Relaxed crystal structures

BaTi2SnO6 (I4mm), relaxed in r2SCAN:
{"group": "I4mm", "cell": {"a": 5.458, "c": 9.249}, "sites": [["Ba", "2a", 0, 0, 0], ["Sn", "2a", 0, 0, 0.4387], ["Ti", "4b", 0, 0.5, 0.2442], ["O", "4b", 0, 0.5, 0.0576], ["O", "8c", 0.2415, 0.2415, 0.2946]]}

BaTi2SnO6 (P4mm), relaxed in r2SCAN:
{"group": "P4mm", "cell": {"a": 3.865, "c": 8.899}, "sites": [["Ba", "1a", 0, 0, 0], ["Sn", "1a", 0, 0, 0.4869], ["Ti", "1b", 0.5, 0.5, 0.279], ["Ti", "1b", 0.5, 0.5, 0.7434], ["O", "1b", 0.5, 0.5, 0.0816], ["O", "1b", 0.5, 0.5, 0.5445], ["O", "2c", 0.5, 0, 0.3181], ["O", "2c", 0.5, 0, 0.7945]]}

BaTi2SnO6 (P4mm), relaxed in r2SCAN:
{"group": "P4mm", "cell": {"a": 5.443, "c": 4.703}, "sites": [["Ba", "1a", 0, 0, 0], ["Sn", "1b", 0.5, 0.5, 0.8569], ["Ti", "2c", 0.5, 0, 0.4838], ["O", "2c", 0.5, 0, 0.1178], ["O", "4d", 0.2528, 0.2528, 0.5868]]}

Ba2TiVO6 (I4mm), relaxed in r2SCAN:
{"group": "I4mm", "cell": {"a": 5.623, "c": 8.095}, "sites": [["Ba", "4b", 0, 0.5, 0], ["Ti", "2a", 0, 0, 0.2365], ["V", "2a", 0, 0, 0.7426], ["O", "2a", 0, 0, 0.0105], ["O", "2a", 0, 0, 0.5293], ["O", "8c", 0.248, 0.248, 0.2613]]}
